Relaxed surfaces of Ta12N10Au9Pd (Pm)

Miller indices refer to the conventional cell with roughly a = 5.1 Å, b = 2.9 Å, c = 28.3 Å, beta = 90.0°. A slab's termination, or an adsorbate's site, needn't be the most stable one. Unless it was free, the lattice is the bulk crystal's, which may come from another functional.

A (001) slab (9 Au, 10 N, 1 Pd and 12 Ta atoms), relaxed in RPBE with the first 16 atoms held:
32
Lattice="2.9722 0 0 0 5.1444 0 0 0 41.2309" pbc="T T F"
Au 1.486 2.553 6.226
Au 0 5.142 6.19
Pd 0 1.708 8.594
Au 1.486 4.281 8.605
Au 1.486 0.868 10.973
Au 0 3.417 10.988
Ta 0 0.002 13.258
Ta 1.486 2.57 13.253
N 1.486 0.857 14.728
N 0 3.43 14.726
Ta 0 0 16.165
Ta 1.486 2.572 16.165
N 1.486 0.858 17.625
N 0 3.43 17.624
Ta 0 0.001 19.078
Ta 1.486 2.573 19.077
N 1.486 0.858 20.536
N 0 3.43 20.535
Ta 0 0.001 21.986
Ta 1.486 2.573 21.986
N 1.486 0.858 23.446
N 0 3.431 23.446
Ta 0 0.001 24.898
Ta 1.486 2.573 24.898
N 1.486 0.859 26.347
N 0 3.431 26.347
Ta 0 0.001 27.807
Ta 1.486 2.574 27.807
Au 1.486 0.86 30.073
Au 0 3.432 30.073
Au 0 1.719 32.501
Au 1.486 4.292 32.502

A (001) slab with H added as an adsorbate (36 Au, 1 H, 40 N, 4 Pd and 48 Ta atoms), relaxed in RPBE with the first 64 atoms held:
129
Lattice="5.9444 5.1444 0 -5.9444 5.1444 0 0 0 41.2309" pbc="T T F"
Au 0 1.718 6.228
Au -4.458 4.292 6.227
Au -1.486 4.292 6.227
Au 1.486 4.292 6.227
Au 4.458 4.292 6.227
Au -2.972 6.863 6.228
Au 0 6.863 6.228
Au 2.972 6.863 6.228
Au -2.972 3.433 8.658
Au 0 3.433 8.658
Au 2.972 3.433 8.658
Au -4.458 6.005 8.658
Au -1.486 6.005 8.658
Au 1.486 6.005 8.658
Au 4.458 6.005 8.658
Au 0 8.577 8.658
Ta 0 0.002 10.923
Ta -1.486 2.575 10.925
Ta 1.486 2.575 10.925
Ta -2.972 5.147 10.923
Ta 0 5.147 10.923
Ta 2.972 5.147 10.923
Ta -1.486 7.72 10.925
Ta 1.486 7.72 10.925
N -2.972 3.432 12.393
N 0 3.432 12.393
N 2.972 3.432 12.393
N -4.458 6.005 12.392
N -1.486 6.005 12.392
N 1.486 6.005 12.392
N 4.458 6.005 12.392
N 0 8.577 12.393
Ta 0 0.003 13.832
Ta -1.486 2.575 13.832
Ta 1.486 2.575 13.832
Ta -2.972 5.147 13.832
Ta 0 5.147 13.832
Ta 2.972 5.147 13.832
Ta -1.486 7.719 13.832
Ta 1.486 7.719 13.832
N -2.972 3.432 15.29
N 0 3.432 15.29
N 2.972 3.432 15.29
N -4.458 6.004 15.289
N -1.486 6.004 15.289
N 1.486 6.004 15.289
N 4.458 6.004 15.289
N 0 8.576 15.29
Ta 0 0.002 16.745
Ta -1.486 2.574 16.745
Ta 1.486 2.574 16.745
Ta -2.972 5.146 16.745
Ta 0 5.146 16.745
Ta 2.972 5.146 16.745
Ta -1.486 7.718 16.745
Ta 1.486 7.718 16.745
N -2.972 3.431 18.198
N 0 3.431 18.198
N 2.972 3.431 18.198
N -4.458 6.003 18.198
N -1.486 6.003 18.198
N 1.486 6.003 18.198
N 4.458 6.003 18.198
N 0 8.575 18.198
Ta 0 0.001 19.654
Ta -1.486 2.573 19.654
Ta 1.486 2.573 19.654
Ta -2.972 5.145 19.654
Ta 0 5.145 19.654
Ta 2.972 5.145 19.654
Ta -1.486 7.718 19.654
Ta 1.486 7.718 19.654
N -2.972 3.43 21.105
N 0 3.43 21.106
N 2.972 3.43 21.106
N -4.458 6.003 21.105
N -1.486 6.003 21.105
N 1.486 6.003 21.105
N 4.458 6.003 21.105
N 0 8.575 21.106
Ta 0 0.001 22.565
Ta -1.486 2.573 22.566
Ta 1.486 2.573 22.567
Ta -2.972 5.145 22.565
Ta 0 5.145 22.565
Ta 2.972 5.145 22.566
Ta -1.486 7.717 22.567
Ta 1.486 7.717 22.566
N -2.972 3.431 24.005
N 0 3.431 24.003
N 2.972 3.43 24.004
N -4.459 6.001 24
N -1.486 6.001 24
N 1.486 6.001 24
N 4.458 6.001 24
N 0 8.575 24.003
Ta -0.001 0.003 25.474
Ta -1.484 2.569 25.476
Ta 1.486 2.569 25.479
Ta -2.972 5.148 25.47
Ta 0.001 5.147 25.474
Ta 2.972 5.147 25.473
Ta -1.486 7.713 25.479
Ta 1.484 7.714 25.476
Au -2.972 3.417 27.73
Au 0.005 3.415 27.738
Au 2.972 3.416 27.737
Au -0.005 8.56 27.738
Au -4.461 6.019 27.755
Au -1.483 6.019 27.755
Au 1.483 6.012 27.755
Au 4.461 6.012 27.755
Pd -0.002 1.683 30.142
Au -4.449 4.253 30.115
Au -1.495 4.253 30.115
Au 1.481 4.253 30.116
Au 4.464 4.253 30.116
Pd -2.972 6.813 30.14
Pd 0.002 6.827 30.142
Pd 2.972 6.821 30.119
Au -1.435 2.507 32.537
Au 1.491 2.53 32.505
Au 0.015 5.121 32.519
Au 2.972 5.102 32.511
Au -1.491 7.675 32.505
Au 1.435 7.652 32.537
Au -0.015 10.266 32.519
Au -2.972 5.182 32.59
H -2.972 3.409 33.199

A (001) slab with H added as an adsorbate (36 Au, 1 H, 40 N, 4 Pd and 48 Ta atoms), relaxed in RPBE with the first 64 atoms held:
129
Lattice="5.9444 5.1444 0 -5.9444 5.1444 0 0 0 41.2309" pbc="T T F"
Au 0 1.718 6.228
Au -4.458 4.292 6.227
Au -1.486 4.292 6.227
Au 1.486 4.292 6.227
Au 4.458 4.292 6.227
Au -2.972 6.863 6.228
Au 0 6.863 6.228
Au 2.972 6.863 6.228
Au -2.972 3.433 8.658
Au 0 3.433 8.658
Au 2.972 3.433 8.658
Au -4.458 6.005 8.658
Au -1.486 6.005 8.658
Au 1.486 6.005 8.658
Au 4.458 6.005 8.658
Au 0 8.577 8.658
Ta 0 0.002 10.923
Ta -1.486 2.575 10.925
Ta 1.486 2.575 10.925
Ta -2.972 5.147 10.923
Ta 0 5.147 10.923
Ta 2.972 5.147 10.923
Ta -1.486 7.72 10.925
Ta 1.486 7.72 10.925
N -2.972 3.432 12.393
N 0 3.432 12.393
N 2.972 3.432 12.393
N -4.458 6.005 12.392
N -1.486 6.005 12.392
N 1.486 6.005 12.392
N 4.458 6.005 12.392
N 0 8.577 12.393
Ta 0 0.003 13.832
Ta -1.486 2.575 13.832
Ta 1.486 2.575 13.832
Ta -2.972 5.147 13.832
Ta 0 5.147 13.832
Ta 2.972 5.147 13.832
Ta -1.486 7.719 13.832
Ta 1.486 7.719 13.832
N -2.972 3.432 15.29
N 0 3.432 15.29
N 2.972 3.432 15.29
N -4.458 6.004 15.289
N -1.486 6.004 15.289
N 1.486 6.004 15.289
N 4.458 6.004 15.289
N 0 8.576 15.29
Ta 0 0.002 16.745
Ta -1.486 2.574 16.745
Ta 1.486 2.574 16.745
Ta -2.972 5.146 16.745
Ta 0 5.146 16.745
Ta 2.972 5.146 16.745
Ta -1.486 7.718 16.745
Ta 1.486 7.718 16.745
N -2.972 3.431 18.198
N 0 3.431 18.198
N 2.972 3.431 18.198
N -4.458 6.003 18.198
N -1.486 6.003 18.198
N 1.486 6.003 18.198
N 4.458 6.003 18.198
N 0 8.575 18.198
Ta 0 0.001 19.654
Ta -1.486 2.573 19.655
Ta 1.486 2.573 19.655
Ta -2.972 5.145 19.654
Ta 0 5.146 19.654
Ta 2.972 5.146 19.654
Ta -1.486 7.718 19.655
Ta 1.486 7.718 19.655
N -2.972 3.43 21.106
N 0 3.43 21.106
N 2.972 3.43 21.106
N -4.458 6.003 21.106
N -1.486 6.003 21.106
N 1.486 6.003 21.106
N 4.458 6.003 21.106
N 0 8.575 21.106
Ta 0 0.001 22.566
Ta -1.486 2.573 22.567
Ta 1.486 2.573 22.567
Ta -2.972 5.145 22.566
Ta 0 5.145 22.566
Ta 2.972 5.145 22.566
Ta -1.486 7.718 22.567
Ta 1.486 7.717 22.567
N -2.972 3.431 24.006
N 0 3.431 24.005
N 2.972 3.431 24.005
N -4.458 6.002 24.002
N -1.486 6.002 24.001
N 1.486 6.001 24.001
N 4.458 6.002 24.001
N 0 8.575 24.006
Ta -0.001 0.004 25.474
Ta -1.486 2.569 25.48
Ta 1.486 2.572 25.478
Ta -2.971 5.149 25.474
Ta 0 5.148 25.474
Ta 2.972 5.148 25.474
Ta -1.486 7.713 25.48
Ta 1.486 7.713 25.479
Au -2.969 3.414 27.734
Au -0.004 3.421 27.738
Au 2.977 3.421 27.738
Au -0.004 8.559 27.734
Au -4.458 6.021 27.753
Au -1.486 6.015 27.761
Au 1.486 6.014 27.761
Au 4.459 6.015 27.761
Pd -0.001 1.682 30.134
Au -4.458 4.261 30.099
Au -1.496 4.264 30.132
Au 1.486 4.259 30.114
Au 4.468 4.264 30.132
Pd -2.971 6.826 30.134
Pd 0.003 6.837 30.137
Pd 2.97 6.837 30.137
Au -1.451 2.523 32.498
Au 1.486 2.573 32.499
Au -0.001 5.14 32.524
Au 2.974 5.14 32.524
Au -1.521 7.668 32.498
Au 1.486 7.654 32.54
Au -2.941 5.145 32.602
Au 5.913 5.145 32.602
H -4.458 4.251 33.291

A (001) slab with H added as an adsorbate (36 Au, 1 H, 40 N, 4 Pd and 48 Ta atoms), relaxed in RPBE with the first 64 atoms held:
129
Lattice="5.9444 5.1444 0 -5.9444 5.1444 0 0 0 41.2309" pbc="T T F"
Au 0 1.718 6.228
Au -4.458 4.292 6.227
Au -1.486 4.292 6.227
Au 1.486 4.292 6.227
Au 4.458 4.292 6.227
Au -2.972 6.863 6.228
Au 0 6.863 6.228
Au 2.972 6.863 6.228
Au -2.972 3.433 8.658
Au 0 3.433 8.658
Au 2.972 3.433 8.658
Au -4.458 6.005 8.658
Au -1.486 6.005 8.658
Au 1.486 6.005 8.658
Au 4.458 6.005 8.658
Au 0 8.577 8.658
Ta 0 0.002 10.923
Ta -1.486 2.575 10.925
Ta 1.486 2.575 10.925
Ta -2.972 5.147 10.923
Ta 0 5.147 10.923
Ta 2.972 5.147 10.923
Ta -1.486 7.72 10.925
Ta 1.486 7.72 10.925
N -2.972 3.432 12.393
N 0 3.432 12.393
N 2.972 3.432 12.393
N -4.458 6.005 12.392
N -1.486 6.005 12.392
N 1.486 6.005 12.392
N 4.458 6.005 12.392
N 0 8.577 12.393
Ta 0 0.003 13.832
Ta -1.486 2.575 13.832
Ta 1.486 2.575 13.832
Ta -2.972 5.147 13.832
Ta 0 5.147 13.832
Ta 2.972 5.147 13.832
Ta -1.486 7.719 13.832
Ta 1.486 7.719 13.832
N -2.972 3.432 15.29
N 0 3.432 15.29
N 2.972 3.432 15.29
N -4.458 6.004 15.289
N -1.486 6.004 15.289
N 1.486 6.004 15.289
N 4.458 6.004 15.289
N 0 8.576 15.29
Ta 0 0.002 16.745
Ta -1.486 2.574 16.745
Ta 1.486 2.574 16.745
Ta -2.972 5.146 16.745
Ta 0 5.146 16.745
Ta 2.972 5.146 16.745
Ta -1.486 7.718 16.745
Ta 1.486 7.718 16.745
N -2.972 3.431 18.198
N 0 3.431 18.198
N 2.972 3.431 18.198
N -4.458 6.003 18.198
N -1.486 6.003 18.198
N 1.486 6.003 18.198
N 4.458 6.003 18.198
N 0 8.575 18.198
Ta 0 0 19.655
Ta -1.486 2.572 19.655
Ta 1.486 2.572 19.655
Ta -2.972 5.144 19.655
Ta 0 5.144 19.655
Ta 2.972 5.144 19.655
Ta -1.486 7.716 19.655
Ta 1.486 7.716 19.655
N -2.972 3.428 21.107
N 0 3.428 21.107
N 2.972 3.428 21.107
N -4.458 6 21.106
N -1.486 6 21.106
N 1.486 6 21.106
N 4.458 6 21.106
N 0 8.572 21.107
Ta -1.486 2.569 22.568
Ta 1.486 2.569 22.568
Ta -2.972 5.142 22.567
Ta 0 5.141 22.567
Ta 2.972 5.142 22.567
Ta -1.486 7.714 22.568
Ta 1.486 7.714 22.568
Ta 0 10.286 22.568
N -2.973 3.425 24.005
N 0 3.426 24.007
N 2.973 3.425 24.005
N -4.458 5.996 24.004
N -1.486 5.997 24.002
N 1.486 5.997 24.002
N 4.458 5.996 24.004
N 0 8.57 24.006
Ta -1.488 2.565 25.48
Ta 1.488 2.565 25.48
Ta -2.972 5.14 25.476
Ta 0 5.142 25.475
Ta 2.972 5.14 25.476
Ta -1.485 7.708 25.48
Ta 1.485 7.708 25.48
Ta 0 10.285 25.476
Au -2.975 3.41 27.744
Au 0 3.411 27.736
Au 2.975 3.41 27.744
Au 0 8.552 27.743
Au -4.458 6.005 27.758
Au -1.488 6.005 27.759
Au 1.488 6.005 27.759
Au 4.458 6.005 27.758
Pd 0 1.656 30.12
Au -4.461 4.236 30.132
Au -1.485 4.223 30.127
Au 1.485 4.223 30.127
Au 4.461 4.236 30.132
Pd -2.969 6.805 30.139
Pd 0 6.806 30.137
Pd 2.969 6.805 30.139
Au -2.936 5.065 32.536
Au 0 5.11 32.529
Au 2.936 5.065 32.536
Au -1.485 7.647 32.51
Au 1.485 7.647 32.51
Au -1.536 2.487 32.555
Au 1.536 2.487 32.555
Au 0 10.165 32.61
H 0 1.657 33.247

A (001) slab with H added as an adsorbate (36 Au, 1 H, 40 N, 4 Pd and 48 Ta atoms), relaxed in RPBE with the first 64 atoms held:
129
Lattice="5.9444 5.1444 0 -5.9444 5.1444 0 0 0 41.2309" pbc="T T F"
Au 0 1.718 6.228
Au -4.458 4.292 6.227
Au -1.486 4.292 6.227
Au 1.486 4.292 6.227
Au 4.458 4.292 6.227
Au -2.972 6.863 6.228
Au 0 6.863 6.228
Au 2.972 6.863 6.228
Au -2.972 3.433 8.658
Au 0 3.433 8.658
Au 2.972 3.433 8.658
Au -4.458 6.005 8.658
Au -1.486 6.005 8.658
Au 1.486 6.005 8.658
Au 4.458 6.005 8.658
Au 0 8.577 8.658
Ta 0 0.002 10.923
Ta -1.486 2.575 10.925
Ta 1.486 2.575 10.925
Ta -2.972 5.147 10.923
Ta 0 5.147 10.923
Ta 2.972 5.147 10.923
Ta -1.486 7.72 10.925
Ta 1.486 7.72 10.925
N -2.972 3.432 12.393
N 0 3.432 12.393
N 2.972 3.432 12.393
N -4.458 6.005 12.392
N -1.486 6.005 12.392
N 1.486 6.005 12.392
N 4.458 6.005 12.392
N 0 8.577 12.393
Ta 0 0.003 13.832
Ta -1.486 2.575 13.832
Ta 1.486 2.575 13.832
Ta -2.972 5.147 13.832
Ta 0 5.147 13.832
Ta 2.972 5.147 13.832
Ta -1.486 7.719 13.832
Ta 1.486 7.719 13.832
N -2.972 3.432 15.29
N 0 3.432 15.29
N 2.972 3.432 15.29
N -4.458 6.004 15.289
N -1.486 6.004 15.289
N 1.486 6.004 15.289
N 4.458 6.004 15.289
N 0 8.576 15.29
Ta 0 0.002 16.745
Ta -1.486 2.574 16.745
Ta 1.486 2.574 16.745
Ta -2.972 5.146 16.745
Ta 0 5.146 16.745
Ta 2.972 5.146 16.745
Ta -1.486 7.718 16.745
Ta 1.486 7.718 16.745
N -2.972 3.431 18.198
N 0 3.431 18.198
N 2.972 3.431 18.198
N -4.458 6.003 18.198
N -1.486 6.003 18.198
N 1.486 6.003 18.198
N 4.458 6.003 18.198
N 0 8.575 18.198
Ta 0 0.001 19.654
Ta -1.486 2.573 19.654
Ta 1.486 2.573 19.654
Ta -2.972 5.146 19.653
Ta 0 5.146 19.653
Ta 2.972 5.146 19.653
Ta -1.486 7.718 19.654
Ta 1.486 7.718 19.654
N -2.972 3.43 21.105
N 0 3.43 21.105
N 2.972 3.43 21.105
N -4.458 6.003 21.105
N -1.486 6.003 21.104
N 1.486 6.003 21.104
N 4.458 6.003 21.105
N 0 8.575 21.105
Ta 0 0.001 22.565
Ta -1.486 2.573 22.565
Ta 1.486 2.573 22.565
Ta -2.972 5.146 22.564
Ta 0 5.145 22.565
Ta 2.972 5.146 22.564
Ta -1.486 7.718 22.565
Ta 1.486 7.718 22.565
N -2.973 3.431 24.002
N 0 3.429 24.003
N 2.973 3.431 24.002
N -4.459 6.001 24
N -1.486 6.002 24
N 1.486 6.002 24
N 4.459 6.001 24
N 0 8.576 24.003
Ta 0 0.003 25.47
Ta -1.488 2.572 25.477
Ta 1.488 2.572 25.477
Ta -2.971 5.146 25.471
Ta 0 5.149 25.471
Ta 2.971 5.146 25.471
Ta -1.49 7.714 25.476
Ta 1.49 7.714 25.476
Au -2.971 3.415 27.735
Au 0 3.419 27.732
Au 2.971 3.415 27.735
Au 0 8.559 27.736
Au -4.452 6.02 27.76
Au -1.487 6.012 27.751
Au 1.487 6.012 27.751
Au 4.452 6.02 27.76
Pd 0 1.648 30.15
Au -1.488 4.246 30.108
Au 1.488 4.246 30.108
Au -4.468 4.26 30.133
Au 4.468 4.26 30.133
Pd -2.972 6.837 30.131
Pd 0 6.831 30.119
Pd 2.972 6.837 30.131
Au -1.496 2.554 32.495
Au 1.496 2.554 32.495
Au -2.944 5.127 32.515
Au 0 5.11 32.519
Au 2.944 5.127 32.515
Au -1.495 7.647 32.492
Au 1.495 7.647 32.492
Au 0 10.264 32.569
H 0 10.013 34.142

A (001) slab with OH added as an adsorbate (36 Au, 1 H, 40 N, 1 O, 4 Pd and 48 Ta atoms), relaxed in RPBE with the first 64 atoms held:
130
Lattice="5.9444 5.1444 0 -5.9444 5.1444 0 0 0 41.2309" pbc="T T F"
Au -1.486 2.553 6.226
Au 1.486 2.553 6.226
Au -2.972 5.142 6.19
Au 0 5.142 6.19
Au 2.972 5.142 6.19
Au -1.486 7.697 6.226
Au 1.486 7.697 6.226
Au 0 10.286 6.19
Pd 0 1.708 8.594
Au -4.458 4.281 8.605
Au -1.486 4.281 8.605
Au 1.486 4.281 8.605
Au 4.458 4.281 8.605
Pd -2.972 6.852 8.594
Pd 0 6.852 8.594
Pd 2.972 6.852 8.594
Au -2.972 3.417 10.988
Au 0 3.417 10.988
Au 2.972 3.417 10.988
Au -4.458 6.013 10.973
Au -1.486 6.013 10.973
Au 1.486 6.013 10.973
Au 4.458 6.013 10.973
Au 0 8.562 10.988
Ta 0 0.002 13.258
Ta -1.486 2.57 13.253
Ta 1.486 2.57 13.253
Ta -2.972 5.146 13.258
Ta 0 5.146 13.258
Ta 2.972 5.146 13.258
Ta -1.486 7.714 13.253
Ta 1.486 7.714 13.253
N -2.972 3.43 14.726
N 0 3.43 14.726
N 2.972 3.43 14.726
N -4.458 6.001 14.728
N -1.486 6.001 14.728
N 1.486 6.001 14.728
N 4.458 6.001 14.728
N 0 8.575 14.726
Ta 0 0 16.165
Ta -1.486 2.572 16.165
Ta 1.486 2.572 16.165
Ta -2.972 5.145 16.165
Ta 0 5.145 16.165
Ta 2.972 5.145 16.165
Ta -1.486 7.717 16.165
Ta 1.486 7.717 16.165
N -2.972 3.43 17.624
N 0 3.43 17.624
N 2.972 3.43 17.624
N -4.458 6.002 17.625
N -1.486 6.002 17.625
N 1.486 6.002 17.625
N 4.458 6.002 17.625
N 0 8.574 17.624
Ta 0 0.001 19.078
Ta -1.486 2.573 19.077
Ta 1.486 2.573 19.077
Ta -2.972 5.145 19.078
Ta 0 5.145 19.078
Ta 2.972 5.145 19.078
Ta -1.486 7.717 19.077
Ta 1.486 7.717 19.077
N -2.972 3.43 20.534
N 0 3.43 20.534
N 2.972 3.43 20.534
N -4.458 6.002 20.534
N -1.486 6.003 20.534
N 1.486 6.003 20.534
N 4.458 6.002 20.534
N 0 8.575 20.534
Ta 0 0.001 21.986
Ta -1.486 2.573 21.986
Ta 1.486 2.573 21.986
Ta -2.972 5.145 21.986
Ta 0 5.145 21.986
Ta 2.973 5.145 21.986
Ta -1.486 7.717 21.986
Ta 1.487 7.717 21.986
N -2.971 3.43 23.443
N 0.001 3.43 23.443
N 2.973 3.43 23.443
N -4.458 6.002 23.444
N -1.485 6.002 23.444
N 1.487 6.002 23.444
N 4.459 6.002 23.444
N 0.001 8.575 23.444
Ta 0.001 0.001 24.898
Ta -1.485 2.573 24.898
Ta 1.487 2.573 24.898
Ta -2.971 5.145 24.898
Ta 0.001 5.146 24.898
Ta 2.973 5.145 24.898
Ta -1.485 7.717 24.898
Ta 1.487 7.717 24.898
N -2.97 3.428 26.341
N 0.001 3.429 26.34
N 2.972 3.428 26.341
N -4.455 6.002 26.344
N -1.485 6.003 26.343
N 1.487 6.003 26.343
N 4.458 6.002 26.344
N 0.001 8.575 26.344
Ta -1.484 2.577 27.809
Ta 1.486 2.577 27.809
Ta -5.943 5.143 27.806
Ta -2.968 5.143 27.806
Ta 0.001 5.142 27.809
Ta 2.971 5.143 27.806
Ta -1.492 7.717 27.803
Ta 1.494 7.717 27.803
Au 0.002 8.574 30.05
Au -2.939 3.441 30.097
Au 0.002 3.423 30.077
Au 2.944 3.441 30.097
Au -4.449 5.994 30.06
Au -1.481 5.989 30.066
Au 1.485 5.989 30.066
Au 4.453 5.994 30.06
Au 0.006 1.609 32.438
Au 0.006 6.901 32.426
Au -4.454 4.253 32.521
Au 4.467 4.253 32.52
Au -2.937 6.778 32.487
Au 2.949 6.778 32.487
Au -1.552 4.17 32.558
Au 1.566 4.17 32.557
O 0.01 4.421 34.277
H 0.012 3.602 34.803

A (001) slab with OH added as an adsorbate (36 Au, 1 H, 40 N, 1 O, 4 Pd and 48 Ta atoms), relaxed in RPBE with the first 64 atoms held:
130
Lattice="5.9444 5.1444 0 -5.9444 5.1444 0 0 0 41.2309" pbc="T T F"
Au -1.486 2.553 6.226
Au 1.486 2.553 6.226
Au -2.972 5.142 6.19
Au 0 5.142 6.19
Au 2.972 5.142 6.19
Au -1.486 7.697 6.226
Au 1.486 7.697 6.226
Au 0 10.286 6.19
Pd 0 1.708 8.594
Au -4.458 4.281 8.605
Au -1.486 4.281 8.605
Au 1.486 4.281 8.605
Au 4.458 4.281 8.605
Pd -2.972 6.852 8.594
Pd 0 6.852 8.594
Pd 2.972 6.852 8.594
Au -2.972 3.417 10.988
Au 0 3.417 10.988
Au 2.972 3.417 10.988
Au -4.458 6.013 10.973
Au -1.486 6.013 10.973
Au 1.486 6.013 10.973
Au 4.458 6.013 10.973
Au 0 8.562 10.988
Ta 0 0.002 13.258
Ta -1.486 2.57 13.253
Ta 1.486 2.57 13.253
Ta -2.972 5.146 13.258
Ta 0 5.146 13.258
Ta 2.972 5.146 13.258
Ta -1.486 7.714 13.253
Ta 1.486 7.714 13.253
N -2.972 3.43 14.726
N 0 3.43 14.726
N 2.972 3.43 14.726
N -4.458 6.001 14.728
N -1.486 6.001 14.728
N 1.486 6.001 14.728
N 4.458 6.001 14.728
N 0 8.575 14.726
Ta 0 0 16.165
Ta -1.486 2.572 16.165
Ta 1.486 2.572 16.165
Ta -2.972 5.145 16.165
Ta 0 5.145 16.165
Ta 2.972 5.145 16.165
Ta -1.486 7.717 16.165
Ta 1.486 7.717 16.165
N -2.972 3.43 17.624
N 0 3.43 17.624
N 2.972 3.43 17.624
N -4.458 6.002 17.625
N -1.486 6.002 17.625
N 1.486 6.002 17.625
N 4.458 6.002 17.625
N 0 8.574 17.624
Ta 0 0.001 19.078
Ta -1.486 2.573 19.077
Ta 1.486 2.573 19.077
Ta -2.972 5.145 19.078
Ta 0 5.145 19.078
Ta 2.972 5.145 19.078
Ta -1.486 7.717 19.077
Ta 1.486 7.717 19.077
N -2.972 3.43 20.534
N 0 3.43 20.534
N 2.972 3.43 20.534
N -4.458 6.003 20.534
N -1.486 6.003 20.534
N 1.486 6.003 20.534
N 4.458 6.003 20.534
N 0 8.575 20.534
Ta 0 0.001 21.986
Ta -1.486 2.573 21.986
Ta 1.486 2.573 21.986
Ta -2.972 5.145 21.986
Ta 0 5.145 21.986
Ta 2.972 5.145 21.986
Ta -1.486 7.717 21.986
Ta 1.486 7.717 21.986
N -2.972 3.43 23.443
N 0 3.43 23.443
N 2.972 3.43 23.443
N -4.458 6.003 23.443
N -1.486 6.003 23.443
N 1.486 6.002 23.443
N 4.458 6.002 23.443
N 0 8.575 23.443
Ta 0 0.001 24.898
Ta -1.486 2.573 24.898
Ta 1.486 2.573 24.897
Ta -2.972 5.145 24.898
Ta 0 5.145 24.898
Ta 2.972 5.146 24.898
Ta -1.486 7.717 24.897
Ta 1.486 7.718 24.898
N -2.972 3.431 26.343
N 0 3.429 26.343
N 2.972 3.429 26.341
N -4.46 6.001 26.343
N -1.485 6.001 26.343
N 1.486 6.003 26.341
N 4.458 6.003 26.341
N 0 8.574 26.343
Ta -1.486 2.571 27.806
Ta 1.489 2.575 27.807
Ta -2.972 5.142 27.805
Ta 0.004 5.146 27.806
Ta 2.972 5.144 27.81
Ta 5.94 5.146 27.806
Ta -1.489 7.72 27.807
Ta 1.486 7.715 27.806
Au -2.972 3.406 30.077
Au 0.008 3.433 30.075
Au 2.972 3.436 30.082
Au -4.457 5.997 30.058
Au -1.487 5.997 30.058
Au 1.494 5.994 30.075
Au 4.45 5.994 30.075
Au -0.008 8.578 30.075
Au -0.029 1.659 32.473
Au 1.323 4.173 32.499
Au 4.621 4.173 32.499
Au -4.422 4.346 32.532
Au -1.522 4.346 32.532
Au 0.029 6.803 32.473
Au -2.972 6.872 32.473
Au 2.972 7.031 32.516
O 2.972 5.132 33.949
H 2.972 5.155 34.923

A (001) slab with OH added as an adsorbate (36 Au, 1 H, 40 N, 1 O, 4 Pd and 48 Ta atoms), relaxed in RPBE with the first 64 atoms held:
130
Lattice="5.9444 5.1444 0 -5.9444 5.1444 0 0 0 41.2309" pbc="T T F"
Au 0 1.718 6.228
Au -4.458 4.292 6.227
Au -1.486 4.292 6.227
Au 1.486 4.292 6.227
Au 4.458 4.292 6.227
Au -2.972 6.863 6.228
Au 0 6.863 6.228
Au 2.972 6.863 6.228
Au -2.972 3.433 8.658
Au 0 3.433 8.658
Au 2.972 3.433 8.658
Au -4.458 6.005 8.658
Au -1.486 6.005 8.658
Au 1.486 6.005 8.658
Au 4.458 6.005 8.658
Au 0 8.577 8.658
Ta 0 0.002 10.923
Ta -1.486 2.575 10.925
Ta 1.486 2.575 10.925
Ta -2.972 5.147 10.923
Ta 0 5.147 10.923
Ta 2.972 5.147 10.923
Ta -1.486 7.72 10.925
Ta 1.486 7.72 10.925
N -2.972 3.432 12.393
N 0 3.432 12.393
N 2.972 3.432 12.393
N -4.458 6.005 12.392
N -1.486 6.005 12.392
N 1.486 6.005 12.392
N 4.458 6.005 12.392
N 0 8.577 12.393
Ta 0 0.003 13.832
Ta -1.486 2.575 13.832
Ta 1.486 2.575 13.832
Ta -2.972 5.147 13.832
Ta 0 5.147 13.832
Ta 2.972 5.147 13.832
Ta -1.486 7.719 13.832
Ta 1.486 7.719 13.832
N -2.972 3.432 15.29
N 0 3.432 15.29
N 2.972 3.432 15.29
N -4.458 6.004 15.289
N -1.486 6.004 15.289
N 1.486 6.004 15.289
N 4.458 6.004 15.289
N 0 8.576 15.29
Ta 0 0.002 16.745
Ta -1.486 2.574 16.745
Ta 1.486 2.574 16.745
Ta -2.972 5.146 16.745
Ta 0 5.146 16.745
Ta 2.972 5.146 16.745
Ta -1.486 7.718 16.745
Ta 1.486 7.718 16.745
N -2.972 3.431 18.198
N 0 3.431 18.198
N 2.972 3.431 18.198
N -4.458 6.003 18.198
N -1.486 6.003 18.198
N 1.486 6.003 18.198
N 4.458 6.003 18.198
N 0 8.575 18.198
Ta 0 0.001 19.654
Ta -1.486 2.573 19.654
Ta 1.486 2.573 19.654
Ta -2.972 5.146 19.654
Ta 0 5.146 19.654
Ta 2.972 5.146 19.654
Ta -1.486 7.718 19.654
Ta 1.486 7.718 19.654
N -2.972 3.43 21.106
N 0 3.431 21.105
N 2.972 3.43 21.105
N -4.458 6.003 21.105
N -1.486 6.003 21.105
N 1.486 6.003 21.105
N 4.459 6.003 21.105
N 0 8.575 21.106
Ta 0 0.001 22.565
Ta -1.486 2.573 22.567
Ta 1.486 2.573 22.566
Ta -2.972 5.145 22.565
Ta 0 5.146 22.565
Ta 2.972 5.145 22.564
Ta -1.486 7.718 22.566
Ta 1.486 7.718 22.567
N -2.972 3.429 24.005
N 0 3.431 24.003
N 2.972 3.432 24.004
N -4.458 6.002 24
N -1.486 6.002 24
N 1.486 6.001 23.999
N 4.459 6.001 23.999
N 0 8.576 24.003
Ta 0.002 0.003 25.474
Ta -1.486 2.568 25.479
Ta 1.486 2.571 25.475
Ta -2.972 5.147 25.471
Ta -0.001 5.148 25.474
Ta 2.972 5.15 25.469
Ta -1.485 7.715 25.475
Ta 1.486 7.713 25.479
Au -2.972 3.405 27.729
Au 0.002 3.415 27.741
Au 2.973 3.42 27.735
Au -0.001 8.56 27.741
Au -4.46 6.017 27.751
Au -1.483 6.017 27.751
Au 1.476 6.014 27.761
Au 4.469 6.014 27.761
Pd -0.011 1.694 30.139
Au 1.519 4.247 30.15
Au 4.427 4.247 30.15
Au -4.459 4.284 30.083
Au -1.484 4.284 30.083
Pd 0.013 6.838 30.139
Pd 2.973 6.82 30.131
Pd -2.971 6.859 30.14
Au 1.297 2.423 32.521
Au -1.521 2.644 32.487
Au 0.021 5.089 32.478
Au -2.971 5.159 32.489
Au -1.295 7.568 32.521
Au 1.522 7.789 32.487
Au -0.02 10.234 32.478
Au 2.973 5.397 32.589
O 2.973 3.449 33.822
H 2.972 3.46 34.796
